Relaxed point defects in GaTiSbO6 (P42nm)

Each is one defect in a periodic cell, named by the atoms that it adds and removes. Nearby atoms may have rearranged, and its site needn't be the most stable one. Unless it was free, the lattice is the bulk crystal's, which may come from another functional.

Ga in place of one O atom (Ga11O59Sb10Ti10, charge +3), loosely relaxed in r2SCAN:
90
Lattice="0 4.6016 9.058 9.2033 4.6016 0 -4.6016 9.2033 0" pbc="T T T"
O 1.399 3.142 0.018
Ga 4.601 4.587 0.002
O 6.047 7.807 0.002
O 3.648 12.838 1.421
Sb 2.278 2.218 1.522
O 0.949 5.477 1.5
O 5.574 5.495 1.532
Sb -2.311 6.883 1.484
Sb 2.356 6.916 1.485
Sb 6.969 6.92 1.518
O -0.907 8.254 1.518
O 3.714 8.332 1.512
O 0.849 10.029 1.528
O 5.5 10.11 1.521
Sb 2.203 11.423 1.487
O -0.832 3.704 1.558
O 3.661 3.678 1.582
O -3.739 10.025 1.564
Ti 4.644 4.639 2.939
Ti 0.035 4.773 2.937
Ti 4.462 13.498 2.871
O -1.387 5.992 3.01
O 3.238 6.004 2.996
O 1.406 7.758 3.01
O 6.01 7.817 2.981
Ti 0.013 9.083 3.005
Ti 4.583 9.232 2.998
O -1.419 10.513 3.032
O 3.194 10.598 2.991
O 1.395 12.395 2.999
O 5.991 12.392 3.027
O 1.347 3.054 3.141
O 7.92 6.018 3.11
Ga -4.43 11.272 4.38
O 0.916 5.472 4.5
O 5.501 5.507 4.503
Ga 2.366 6.894 4.528
O -0.882 8.244 4.517
O 8.315 8.247 4.523
O 3.736 8.308 4.507
O 0.851 10.08 4.504
O 5.508 10.095 4.509
Ga -1.827 11.546 4.538
Ga 2.248 11.458 4.515
O 3.708 12.849 4.479
O -0.8 13.001 4.515
Ga 6.647 6.984 4.558
Ga 6.907 11.47 4.554
O -3.274 12.259 5.877
O 1.43 7.755 6.041
Sb 0.03 9.136 6.048
O -1.418 10.525 6.044
O 3.177 10.603 6.028
O 1.411 12.394 6.045
O 6.032 12.391 6.04
Sb 4.619 13.779 6.015
O 3.158 15.257 6.002
Sb 0.015 4.646 6.055
O -1.403 5.978 6.055
O 3.24 6.017 6.055
O 5.969 7.833 6.105
Sb 4.586 9.236 6.052
Sb 0.061 13.844 6.068
O 0.975 5.464 7.527
Ti 2.359 6.91 7.537
O -0.89 8.26 7.543
O 8.339 8.278 7.528
O 0.926 10.076 7.534
Ti 2.298 11.493 7.516
O -0.938 12.881 7.487
O 3.709 12.902 7.51
Ti 2.343 16.1 7.547
O 3.675 8.316 7.555
O 5.498 10.13 7.556
Ti -2.311 11.458 7.552
Ti 6.881 11.504 7.551
O 0.935 14.696 7.578
O 5.499 14.721 7.558
Ga 0.033 4.629 9.017
O 5.97 7.785 9.045
Ga 0.02 9.158 9.026
O -1.394 10.582 9.025
O 3.234 10.608 9.041
O -3.193 12.391 9.026
O 1.401 12.371 9.035
Ga -0.025 13.751 9.04
Ga 4.606 13.789 9.045
O 3.18 15.19 9.042
O 7.834 10.601 9.056
O -1.405 15.169 9.057

Ga in place of one O atom (Ga11O59Sb10Ti10, charge +5), loosely relaxed in r2SCAN:
90
Lattice="0 4.6016 9.058 9.2033 4.6016 0 -4.6016 9.2033 0" pbc="T T T"
O 6.015 3.213 0.015
Ga 4.678 4.66 0.039
O 3.255 6.013 0.003
O -1.425 6.093 0.005
O -3.222 7.845 0.037
O 1.434 7.774 0.004
O 6.001 7.763 0.031
Ga 0.038 9.116 0.028
Ga 4.559 9.264 0.046
Ga -0.012 4.832 0.054
O -1.416 10.582 0.087
Sb 2.434 2.47 1.545
O -0.909 3.787 1.493
O 3.767 3.806 1.52
O 5.613 5.5 1.527
Sb -2.342 6.926 1.543
Sb 2.354 6.91 1.536
Sb 6.98 6.92 1.542
O -0.897 8.283 1.53
O 3.711 8.341 1.543
O 5.506 10.101 1.546
Sb 2.276 11.477 1.549
O 0.961 5.489 1.553
O 0.877 10.084 1.552
O 3.719 12.947 1.561
O 1.31 3.129 2.973
Ti -0.039 4.649 2.989
O -1.389 6.046 3.037
O 3.26 6.017 3.033
O 7.931 6.011 2.999
O 1.382 7.781 3.033
O 6.009 7.782 3.023
Ti -0.005 9.129 2.985
Ti 4.62 9.197 3.011
O -1.499 10.535 2.971
O 3.251 10.631 3.037
O 1.416 12.42 3.039
O 5.988 12.5 3.02
Ti 4.691 4.685 3.051
Ti 4.441 13.639 3.218
O 0.897 5.473 4.517
Ga -2.255 6.938 4.547
Ga 2.271 6.884 4.523
Ga 6.899 6.921 4.534
O 3.654 8.321 4.519
O 8.258 8.328 4.487
O 0.909 10.075 4.509
O 5.563 10.111 4.531
Ga 2.261 11.437 4.543
Ga -2.325 11.466 4.509
O -0.894 12.883 4.479
O 5.547 5.471 4.552
O -0.883 8.328 4.571
O -3.747 10.071 4.551
O 3.641 12.881 4.64
Sb -0.009 4.523 5.99
O 3.242 5.984 5.977
Sb 4.6 9.205 5.987
Sb 0.027 9.284 6.047
O -3.223 12.346 6.028
O 5.949 12.425 6.017
Sb 0.015 13.706 6.023
O 5.951 7.782 6.051
O -1.401 10.636 6.065
O 3.207 10.583 6.077
O 1.418 12.354 6.09
Sb 4.573 13.906 6.122
O 3.132 15.208 6.075
O -1.26 6.121 6.242
O 1.296 7.679 6.274
O 8.211 8.242 7.442
Ti 2.696 6.805 7.518
O 5.51 10.089 7.531
Ti -2.293 11.526 7.527
Ti 6.566 11.589 7.507
Ti 2.173 16.075 7.535
O 0.976 5.333 7.568
O 3.751 8.29 7.571
O -0.975 8.404 7.598
O 0.93 10.112 7.582
Ti 2.363 11.497 7.562
O -0.946 12.924 7.555
O 3.747 12.889 7.584
O 0.795 14.724 7.556
O 5.526 14.724 7.613
Ga 0.032 6.881 7.791
O 1.322 7.664 9.042
O 8.005 10.64 9.048
Ga 4.403 18.061 8.974
O 3.177 15.249 9.056

Ga in place of one O atom (Ga11O59Sb10Ti10, charge +4, atomic moments summing to 0.7 μB), loosely relaxed in r2SCAN:
90
Lattice="0 4.6016 9.058 9.2033 4.6016 0 -4.6016 9.2033 0" pbc="T T T"
O 5.998 3.204 0.017
Ga 0.009 4.8 0.043
O 3.238 6.012 0.013
O -1.407 6.082 0.013
O -3.205 7.834 0.04
O 1.432 7.775 0.006
O 5.99 7.768 0.039
Ga 0.046 9.13 0.019
Ga 4.566 9.271 0.046
O -1.318 10.605 0.005
O 3.194 10.661 0.001
Ga 4.61 4.609 0.068
O -0.886 3.744 1.495
O 3.658 3.709 1.535
O 0.943 5.494 1.547
O 5.573 5.477 1.533
Sb 2.339 6.911 1.547
Sb 6.96 6.898 1.538
O -0.909 8.315 1.529
O 3.706 8.343 1.544
O 0.908 10.068 1.545
O 5.513 10.105 1.546
Sb 2.277 11.483 1.547
Sb 2.291 2.302 1.565
Sb -2.318 6.919 1.553
O 3.721 12.961 1.553
Ti -0.003 4.611 2.993
Ti 4.603 4.611 3.016
O -1.38 6.039 3.04
O 3.238 6.005 3.039
O 7.924 6.009 2.994
O 1.38 7.781 3.04
O 6.005 7.783 3.012
Ti -0.013 9.167 2.991
Ti 4.619 9.196 3.009
O 3.264 10.644 3.033
O 1.403 12.407 3.034
O 5.994 12.497 3.018
O 1.357 3.217 3.081
O -1.391 10.572 3.07
Ti 4.468 13.658 3.201
O 0.878 5.481 4.539
O 5.532 5.466 4.514
Ga -2.236 6.926 4.547
Ga 2.258 6.892 4.54
Ga 6.877 6.901 4.525
O 3.662 8.33 4.518
O 8.232 8.325 4.497
O -3.732 10.082 4.548
O 0.941 10.07 4.516
O 5.57 10.109 4.531
Ga -2.305 11.486 4.541
Ga 2.273 11.452 4.539
O -0.891 12.894 4.511
O -0.885 8.327 4.567
O 3.653 12.898 4.621
Sb -0.02 4.512 5.991
O 3.245 6.004 6
Sb 4.604 9.215 5.991
Sb 0.029 9.284 6.035
O 5.943 12.415 6.01
Sb 0.034 13.745 6.019
O 5.948 7.78 6.056
O -1.396 10.638 6.073
O 3.223 10.605 6.075
O -3.224 12.348 6.057
O 1.429 12.369 6.079
Sb 4.581 13.908 6.115
O 3.147 15.218 6.066
O -1.277 6.113 6.243
O 1.276 7.687 6.219
Ti 2.675 6.846 7.547
O 8.215 8.245 7.46
Ti -2.269 11.533 7.54
Ti 6.547 11.582 7.516
O -0.915 12.913 7.542
O 0.869 14.694 7.547
Ti 2.186 16.081 7.536
O 0.962 5.335 7.575
O 3.746 8.324 7.56
O -0.996 8.414 7.577
O 0.925 10.13 7.564
O 5.499 10.087 7.553
Ti 2.353 11.505 7.558
O 3.749 12.898 7.582
O 5.537 14.72 7.609
Ga 0.014 6.889 7.754
O 1.322 7.718 8.921
O 7.975 10.646 9.027
Ga 4.437 18.084 8.979

Ga in place of one Ti atom (Ga11O60Sb10Ti9, charge -1), loosely relaxed in r2SCAN:
90
Lattice="0 4.6016 9.058 9.2033 4.6016 0 -4.6016 9.2033 0" pbc="T T T"
Ga 4.599 13.804 0.023
Sb 2.272 2.277 1.507
O -0.896 3.71 1.516
O 3.688 3.694 1.522
O 0.897 5.501 1.522
O 5.484 5.492 1.518
Sb -2.313 6.923 1.52
Sb 2.303 6.902 1.506
Sb 6.915 6.882 1.517
O -0.883 8.314 1.517
O 3.706 8.306 1.517
O -3.707 10.099 1.494
O 0.912 10.111 1.519
O 5.497 10.096 1.512
Sb 2.329 11.527 1.501
O 3.705 12.91 1.495
O 1.39 3.208 3.012
Ti -0.008 4.596 2.995
Ti 4.598 4.584 2.99
O -1.389 5.994 3.007
O 3.205 5.992 3.009
O 7.802 5.997 3.016
O 1.4 7.812 3.008
O 5.992 7.81 3.006
Ti 0.007 9.219 2.99
Ti 4.612 9.208 2.989
O -1.388 10.597 3.007
O 3.214 10.596 3.006
O 1.39 12.409 3.006
O 6.004 12.408 3.017
Ga 4.603 13.804 3.001
O 0.897 5.499 4.515
O 5.485 5.489 4.511
Ga -2.31 6.925 4.509
Ga 2.3 6.902 4.519
Ga 6.916 6.881 4.508
O -0.879 8.313 4.511
O 3.705 8.303 4.509
O 8.308 8.313 4.517
O -3.694 10.108 4.523
O 0.912 10.11 4.511
O 5.502 10.093 4.512
Ga -2.321 11.482 4.522
Ga 2.326 11.524 4.516
O -0.907 12.896 4.513
O 3.698 12.899 4.522
Sb -0.002 4.607 6.043
O -1.404 6.013 6.041
O 3.191 6.002 6.048
O 1.409 7.802 6.049
O 6.008 7.792 6.037
Sb 0.009 9.21 6.035
Sb 4.606 9.196 6.034
Sb -0.008 13.798 6.035
Sb 4.603 13.804 6.002
O -1.391 10.614 6.055
O 3.196 10.595 6.054
O -3.194 12.409 6.06
O 1.398 12.395 6.056
O 6.013 12.395 6.056
O 3.193 15.212 6.056
O 0.903 5.511 7.546
Ti 2.298 6.898 7.531
O -0.905 8.304 7.536
O 3.696 8.291 7.536
O 8.295 8.303 7.543
O 0.911 10.113 7.543
O 5.509 10.103 7.537
Ti -2.307 11.498 7.528
Ti 2.312 11.51 7.518
Ti 6.9 11.507 7.524
O -0.907 12.899 7.543
O 3.703 12.896 7.529
O 0.905 14.709 7.532
O 5.511 14.701 7.529
Ti 2.308 16.103 7.519
O 1.407 7.81 9.034
O 5.996 7.79 9.033
Ga -0.003 9.211 9.05
O 3.199 10.604 9.04
O 7.791 10.614 9.031
O -3.19 12.393 9.03
O 1.411 12.404 9.04
Ga 0.008 13.812 9.048
Ga 4.607 13.799 9.04
O -1.397 15.215 9.035
O 3.195 15.198 9.027
Ga 4.598 9.192 9.05
O -1.406 10.613 9.054
O 6.008 12.394 9.05

Ti in place of one O atom (Ga10O59Sb10Ti11, charge +2), loosely relaxed in r2SCAN:
90
Lattice="0 4.6016 9.058 9.2033 4.6016 0 -4.6016 9.2033 0" pbc="T T T"
Ga 0.016 0.044 0.022
O 1.4 3.156 0.017
Ga 4.598 4.593 0
O -1.391 6.028 0.009
O 7.826 6.029 0.023
O -3.211 7.815 0.006
O 6.004 7.81 0.003
O 3.607 12.893 1.435
Sb 2.271 2.22 1.512
O -0.895 3.771 1.535
O 0.945 5.504 1.496
O 5.551 5.501 1.533
Sb -2.342 6.932 1.526
Sb 2.349 6.926 1.485
Sb 6.937 6.95 1.527
O -0.915 8.294 1.534
O 3.703 8.349 1.504
O 0.855 10.058 1.532
O 5.495 10.123 1.542
Sb 2.21 11.473 1.477
O 3.636 3.692 1.571
O -3.724 10.041 1.584
Ti 4.623 4.632 2.933
Ti 0.009 4.797 2.952
O -1.399 6.036 3.029
O 3.241 6.025 2.994
O 1.404 7.788 3.006
O 5.967 7.832 2.995
Ti 0.014 9.101 3.01
Ti 4.556 9.263 2.999
O 3.169 10.604 2.983
O 1.344 12.389 2.997
Ti 4.402 13.518 2.997
O 1.276 3.093 3.061
O 7.879 6.04 3.072
O -1.429 10.553 3.053
O 5.977 12.411 3.073
Ti -4.431 11.353 4.299
O 0.927 5.514 4.48
O 5.491 5.491 4.509
Ga 2.361 6.902 4.523
O -0.891 8.287 4.542
O 3.709 8.329 4.514
O 8.27 8.342 4.511
O 0.849 10.087 4.527
O 5.495 10.102 4.518
Ga 2.221 11.459 4.516
O 3.62 12.81 4.52
O -0.852 13.005 4.525
Ga 6.607 6.993 4.555
Ga -1.811 11.494 4.619
Ga 6.905 11.48 4.569
O -3.339 12.207 5.823
O 3.246 15.384 5.908
O 1.425 7.75 6.047
O 3.166 10.608 6.041
Sb 4.736 13.815 5.968
Sb 0.035 4.67 6.074
O -1.384 6.01 6.068
O 3.234 6.032 6.056
O 5.943 7.837 6.099
Sb 0.05 9.143 6.082
Sb 4.575 9.244 6.056
O -1.361 10.552 6.14
O 6.037 12.322 6.077
O 1.359 12.373 6.053
Sb 0.035 13.844 6.077
O 3.711 12.961 7.448
Ti 2.354 6.917 7.548
Ti 2.32 11.54 7.507
O -0.965 12.921 7.507
O 0.968 14.696 7.549
Ti 2.39 16.117 7.514
O 0.97 5.49 7.571
O -0.891 8.275 7.568
O 3.659 8.333 7.558
O 8.313 8.32 7.568
O 0.953 10.078 7.563
O 5.505 10.116 7.561
Ti -2.307 11.46 7.617
Ti 6.895 11.491 7.575
O 5.523 14.735 7.618
O 5.953 7.783 9.017
Ga 0.026 9.179 9.045
O 3.248 10.643 9.034
O 1.406 12.398 9.034
Ga -0.002 13.782 9.04
Ga 4.593 13.809 9.037
O 3.179 15.211 9.036
O -1.377 15.194 9.056

Ti in place of one O atom (Ga10O59Sb10Ti11, charge +4), loosely relaxed in r2SCAN:
90
Lattice="0 4.6016 9.058 9.2033 4.6016 0 -4.6016 9.2033 0" pbc="T T T"
Ga 0.097 0.064 0.009
O 1.286 7.69 0.002
Ga -0.322 9.265 0.035
Ti 4.838 9.075 0.057
O 1.114 10.02 1.323
O 3.627 8.371 1.354
Sb 2.292 2.353 1.514
O -0.899 3.684 1.508
O 3.72 3.749 1.507
O 0.866 5.446 1.493
O 5.534 5.494 1.489
Sb 2.27 6.783 1.521
Sb 6.975 6.828 1.509
Sb -2.274 6.904 1.496
O -0.914 8.331 1.537
O -3.633 10.103 1.531
O 5.529 10.065 1.496
Sb 2.385 11.628 1.515
O 3.77 12.984 1.498
O 5.978 7.798 2.939
O -1.243 10.665 2.936
O 1.434 3.234 3.025
Ti -0.022 4.559 2.993
Ti 4.615 4.595 2.976
O -1.379 5.986 2.979
O 3.278 6.03 3.003
O 7.86 5.996 3.031
O 1.441 7.812 2.97
Ti 0.089 9.246 3.014
O 3.27 10.649 2.985
O 1.43 12.425 3.017
O 5.984 12.361 2.983
Ti 4.624 9.202 3.062
Ti 4.668 13.812 3.077
O -0.867 8.331 4.435
O -3.569 10.129 4.43
O 0.977 5.487 4.467
O 5.565 5.512 4.482
Ga -2.278 6.918 4.472
Ga 2.343 6.893 4.512
Ga 6.946 6.894 4.491
O 3.705 8.335 4.504
O 8.336 8.311 4.514
O 0.946 10.113 4.51
O 5.524 10.079 4.482
Ga -2.208 11.517 4.479
Ga 2.375 11.608 4.516
O -0.847 12.937 4.527
O 3.8 13.01 4.634
Sb 0.113 4.62 5.991
O -1.315 5.993 5.957
O 1.416 7.797 6.004
O 5.988 7.819 5.976
Sb 0.002 9.18 5.994
Sb 4.617 9.223 6.03
O 3.251 10.644 6.003
O 6.056 12.318 6.037
Sb 0.101 13.86 6.004
O 3.295 6.043 6.067
O -1.394 10.591 6.061
O -3.194 12.329 6.062
O 1.428 12.395 6.087
Sb 4.802 13.969 6.13
O 3.187 15.285 6.102
Ti 7.023 11.4 7.402
Ti 2.367 16.373 7.413
O 0.99 5.504 7.514
Ti 2.296 6.974 7.487
O -0.888 8.269 7.495
O 3.695 8.351 7.523
O 8.338 8.401 7.514
O 0.906 10.069 7.521
O 5.566 10.082 7.523
Ti 2.316 11.304 7.462
Ti -2.142 11.629 7.487
O -0.888 12.958 7.512
O 0.976 14.677 7.63
O 3.54 12.941 7.749
Ga 2.229 13.851 8.816
O 1.405 7.815 9.018
O 6.061 7.817 9.029
Ga -0.03 9.146 9.031
Ga 4.64 9.197 9.04
O -1.467 10.549 8.985
O 3.188 10.576 9.035
O 7.855 10.617 9.013
O -3.189 12.343 8.988
O 6.074 12.384 8.998
O -1.417 15.317 9.028
O 3.36 15.311 8.995

Ti in place of one O atom (Ga10O59Sb10Ti11, charge +6), loosely relaxed in r2SCAN:
90
Lattice="0 4.6016 9.058 9.2033 4.6016 0 -4.6016 9.2033 0" pbc="T T T"
O 6.044 3.243 0.005
Ga 4.669 4.644 0.023
O 1.401 7.703 0.012
O -3.2 7.892 0.013
Ga 0.029 9.101 0.023
Ga 4.578 9.274 0.029
O 1.563 3.18 0.057
Ga 0.062 5.231 0.091
O 7.847 5.905 0.055
O -1.45 10.524 0.062
O -0.722 3.561 1.218
O 3.859 3.779 1.54
O 5.537 5.534 1.538
Sb -2.373 6.95 1.539
Sb 2.414 6.918 1.536
O -0.881 8.242 1.54
O 3.761 8.325 1.518
O 0.84 10.1 1.529
O 5.46 10.149 1.53
Sb 2.251 11.476 1.541
Sb 2.602 2.404 1.597
O 0.99 5.515 1.628
Sb 6.866 6.944 1.554
O 3.733 12.911 1.588
O 1.368 3.095 2.941
Ti -0.005 4.573 3.016
O -1.42 5.921 2.95
O 3.262 6.001 3.046
O 7.901 6.032 2.972
O 1.444 7.813 3.013
O 6.069 7.878 3.037
Ti 0.035 9.091 2.988
Ti 4.594 9.255 3.01
O -1.459 10.481 3.046
O 3.199 10.599 3.03
O 1.431 12.431 3.044
O 5.997 12.507 3.034
Ti 4.7 4.687 3.085
Ti 4.436 13.672 3.218
O 0.874 5.502 4.483
Ga -2.26 6.881 4.498
Ga 2.289 6.902 4.518
Ga 6.922 6.935 4.536
O -0.855 8.248 4.538
O 3.692 8.289 4.497
O 8.335 8.305 4.502
O 0.889 10.07 4.507
O 5.496 10.135 4.512
Ga 2.243 11.433 4.54
Ga -2.322 11.47 4.54
O -0.88 12.855 4.49
O 5.542 5.493 4.566
O -3.776 10.126 4.552
O 3.644 12.885 4.62
Sb -0.044 4.649 6.02
O 3.196 5.913 5.993
O 5.982 7.802 6.038
Sb 0.037 9.201 6.018
Sb 4.588 9.178 5.983
O 5.939 12.461 5.985
Sb 0.022 13.698 6.034
O -1.452 6.033 6.095
O -1.427 10.563 6.082
O 3.187 10.558 6.067
O 1.436 12.358 6.085
O -3.199 12.487 6.066
Sb 4.561 13.915 6.111
O 3.114 15.2 6.07
O 1.414 7.737 6.18
O 8.229 8.247 7.417
Ti 6.559 11.552 7.407
Ti 2.621 6.82 7.467
O -0.947 8.241 7.516
O 0.909 10.09 7.546
O 5.459 10.094 7.522
Ti -2.322 11.548 7.471
Ti 2.399 11.504 7.536
Ti 2.164 16.066 7.525
O 3.775 8.241 7.56
O -0.904 12.864 7.559
O 3.738 12.89 7.578
O 0.809 14.709 7.562
O 5.487 14.767 7.592
O 0.784 5.591 7.682
Ti -0.034 7.097 8.573
O 3.231 10.577 9.05
O 6.02 12.379 9.031
Ga 4.371 17.955 8.981
O -1.522 10.67 9.054
O 3.172 15.256 9.051

Ti in place of one O atom (Ga10O59Sb10Ti11, charge +3, atomic moments summing to 0.9 μB), loosely relaxed in r2SCAN:
90
Lattice="0 4.6016 9.058 9.2033 4.6016 0 -4.6016 9.2033 0" pbc="T T T"
O 1.391 3.141 0.031
Ga 4.594 4.601 0.004
O -1.38 6.015 0.004
O 7.838 6.023 0.024
O 6.023 7.812 0.011
O 3.616 12.873 1.424
Sb 2.271 2.204 1.525
O 0.962 5.486 1.507
O 5.562 5.5 1.53
Sb -2.334 6.93 1.512
Sb 2.358 6.934 1.491
Sb 6.948 6.94 1.529
O -0.92 8.293 1.529
O 3.704 8.362 1.505
O 0.852 10.045 1.529
O 5.503 10.129 1.543
Sb 2.195 11.457 1.478
O -0.862 3.744 1.567
O 3.624 3.692 1.587
O -3.72 10.014 1.57
Ti 4.624 4.64 2.928
Ti 0.015 4.81 2.941
Ti 4.419 13.494 2.937
O -1.377 6.041 3.014
O 3.249 6.036 2.998
O 1.398 7.771 3.011
O 5.97 7.83 2.979
Ti 0.017 9.098 3.014
Ti 4.555 9.274 3.001
O 3.173 10.612 2.983
O 1.347 12.394 2.991
O 7.907 6.038 3.077
O -1.419 10.541 3.056
O 5.979 12.404 3.066
O 1.286 3.006 3.16
Ti -4.547 11.359 4.394
O 0.936 5.479 4.499
O 5.498 5.493 4.508
Ga 2.367 6.91 4.529
O -0.891 8.275 4.533
O 3.718 8.337 4.515
O 8.224 8.383 4.515
O 0.855 10.084 4.516
O 5.506 10.101 4.517
Ga 2.221 11.475 4.511
O 3.644 12.829 4.49
O -0.849 13.037 4.521
Ga 6.535 7.034 4.57
Ga 6.916 11.47 4.567
Ga -1.824 11.55 4.574
O -3.347 12.221 5.852
O 3.234 15.41 5.89
O 1.42 7.754 6.046
O 3.166 10.631 6.037
O 1.365 12.383 6.046
Sb 4.736 13.782 5.991
Sb 0.032 4.674 6.069
O -1.374 6.012 6.07
O 3.248 6.047 6.064
O 5.921 7.849 6.129
Sb 0.038 9.149 6.064
Sb 4.566 9.265 6.061
O -1.403 10.55 6.075
O 6.042 12.313 6.076
Sb 0.039 13.852 6.077
O 0.987 5.473 7.548
Ti 2.36 6.928 7.546
O 8.326 8.316 7.541
Ti 2.302 11.538 7.51
O -0.955 12.908 7.499
O 3.705 12.964 7.462
Ti 2.373 16.112 7.525
O -0.898 8.286 7.562
O 3.648 8.352 7.565
O 0.935 10.086 7.552
O 5.502 10.129 7.568
Ti -2.296 11.443 7.607
Ti 6.894 11.495 7.581
O 0.978 14.693 7.554
O 5.537 14.723 7.622
Ga 0.027 4.641 9.049
O 5.958 7.789 9.017
Ga 0.032 9.166 9.039
O 3.243 10.646 9.037
O -3.203 12.406 9.042
O 1.401 12.391 9.04
Ga -0.013 13.772 9.04
Ga 4.599 13.811 9.045
O 3.182 15.22 9.035
O -1.379 15.196 9.056

Ti in place of one O atom (Ga10O59Sb10Ti11, charge +5, atomic moments summing to 0.7 μB), loosely relaxed in r2SCAN:
90
Lattice="0 4.6016 9.058 9.2033 4.6016 0 -4.6016 9.2033 0" pbc="T T T"
Ga -0.304 9.301 0.041
Ti 4.837 9.067 0.154
O 1.117 10.012 1.302
O 3.655 8.348 1.365
Sb 2.295 2.371 1.513
O -0.9 3.683 1.516
O 3.717 3.762 1.503
O 0.861 5.454 1.486
O 5.542 5.488 1.496
Sb 2.27 6.779 1.526
Sb 6.971 6.831 1.52
Sb -2.255 6.913 1.497
O -0.89 8.33 1.525
O -3.635 10.107 1.515
O 5.544 10.082 1.529
Sb 2.385 11.605 1.517
O 3.765 12.972 1.487
O -1.262 10.656 2.938
O 1.426 3.224 3.034
Ti -0.024 4.565 2.994
Ti 4.616 4.588 2.981
O -1.374 5.992 2.986
O 3.278 6.028 3.007
O 7.872 6.001 3.031
O 1.449 7.821 2.968
O 5.983 7.804 2.953
Ti 0.083 9.244 3.005
O 3.255 10.613 2.981
O 1.403 12.391 3.002
O 5.998 12.378 2.981
Ti 4.684 13.825 3.004
Ti 4.636 9.212 3.105
O -0.877 8.33 4.429
O 0.974 5.494 4.466
O 5.583 5.51 4.478
Ga -2.276 6.928 4.478
Ga 2.344 6.894 4.514
Ga 6.955 6.902 4.488
O 3.715 8.333 4.522
O 8.335 8.318 4.52
O -3.611 10.104 4.451
O 0.927 10.109 4.518
O 5.529 10.098 4.509
Ga -2.227 11.505 4.493
Ga 2.327 11.56 4.509
O -0.843 12.929 4.532
O 3.736 12.947 4.538
Sb 0.111 4.632 5.988
O -1.332 6.014 5.969
O 1.41 7.802 6.004
O 6.007 7.817 5.984
Sb -0.022 9.167 5.993
Sb 4.619 9.222 6.049
O 3.251 10.641 6.006
Sb 4.654 13.844 6.017
Sb 0.104 13.869 5.995
O 3.297 6.049 6.068
O -1.415 10.582 6.073
O -3.197 12.331 6.076
O 1.444 12.406 6.106
O 6.022 12.365 6.067
O 3.222 15.265 6.108
Ti 7.03 11.397 7.442
Ti 2.364 16.398 7.434
O 0.987 5.511 7.51
Ti 2.291 6.98 7.486
O -0.896 8.265 7.502
O 3.697 8.356 7.536
O 8.34 8.408 7.511
O 0.896 10.06 7.516
O 5.574 10.083 7.532
Ti 2.285 11.261 7.46
Ti -2.117 11.667 7.492
O -0.861 12.977 7.523
O 0.987 14.704 7.609
O 3.648 12.998 7.69
Ga 2.248 13.863 8.731
Ga 0.103 4.659 9.048
O 1.398 7.819 9.02
O 6.074 7.814 9.025
Ga -0.046 9.138 9.039
Ga 4.641 9.208 9.049
O -1.47 10.551 8.981
O 3.202 10.6 9.029
O 7.856 10.616 9.019
O -3.181 12.35 8.991
O 1.342 12.305 9.032
O 6.083 12.388 9.017
O -1.424 15.326 9.03
O 3.381 15.297 9.002

Ti in place of one Ga atom (Ga9O60Sb10Ti11, charge +1), loosely relaxed in r2SCAN:
90
Lattice="0 4.6016 9.058 9.2033 4.6016 0 -4.6016 9.2033 0" pbc="T T T"
Ti -4.6 9.204 0.006
Sb 2.327 2.319 1.501
O -0.896 3.706 1.514
O 3.719 3.716 1.52
O 0.896 5.498 1.519
O 5.505 5.506 1.518
Sb -2.294 6.888 1.512
Sb 2.301 6.905 1.504
Sb 6.896 6.917 1.513
O -0.905 8.301 1.52
O 3.705 8.311 1.521
O -3.708 10.099 1.497
O 0.881 10.093 1.523
O 5.496 10.102 1.517
Sb 2.277 11.488 1.507
O 3.706 12.913 1.498
O 1.39 3.198 2.997
Ti 0.004 4.602 2.987
Ti 4.609 4.616 2.996
O -1.393 5.992 3.013
O 3.213 6 3.007
O 7.817 5.99 3.001
O 1.394 7.808 3.011
O 5.997 7.812 3.017
Ti -0.004 9.191 2.997
Ti 4.598 9.201 2.996
O -1.407 10.589 3.005
O 3.21 10.608 3.006
O 1.405 12.419 3.008
O 5.988 12.417 3.001
Ti 4.604 13.804 3.036
O 0.903 5.496 4.505
O 5.499 5.5 4.517
Ga -2.294 6.894 4.516
Ga 2.307 6.9 4.517
Ga 6.902 6.905 4.521
O -0.9 8.301 4.515
O 3.71 8.31 4.515
O 8.308 8.299 4.505
O -3.707 10.102 4.518
O 0.892 10.094 4.509
O 5.5 10.108 4.508
Ga -2.302 11.514 4.51
Ga 2.293 11.498 4.521
O -0.895 12.907 4.504
O 3.705 12.912 4.519
Sb -0.001 4.6 6.016
Sb 0.005 9.196 6.035
Sb 4.608 9.216 6.033
O -1.408 10.604 6.04
O 3.199 10.611 6.048
O 6.006 12.406 6.043
Sb -0.005 13.795 6.034
Sb 4.595 13.813 6.05
O -1.4 6.001 6.055
O 3.194 5.998 6.054
O 1.404 7.787 6.054
O 6.012 7.809 6.058
O -3.2 12.402 6.051
O 1.404 12.4 6.05
O 3.198 15.22 6.055
Ti 2.337 6.931 7.519
O -0.907 8.294 7.54
O 3.703 8.303 7.538
O 0.905 10.106 7.536
O 5.514 10.117 7.541
Ti -2.278 11.482 7.505
Ti 2.299 11.501 7.525
Ti 6.883 11.53 7.508
O -0.912 12.894 7.541
O 3.694 12.901 7.543
O 0.899 14.707 7.54
O 5.51 14.717 7.546
Ti 2.265 16.079 7.524
O 0.898 5.496 7.553
O 8.306 8.307 7.554
O 1.412 7.798 9.039
O 6.004 7.802 9.042
Ga 0.007 9.202 9.048
O -1.407 10.608 9.034
O 3.197 10.609 9.039
O 1.403 12.4 9.04
O 6.01 12.4 9.036
O -1.401 15.207 9.039
O 3.188 15.212 9.042
Ga 4.608 9.218 9.052
O 7.806 10.604 9.053
O -3.202 12.403 9.052
Ga -0.005 13.792 9.055
Ga 4.596 13.809 9.054
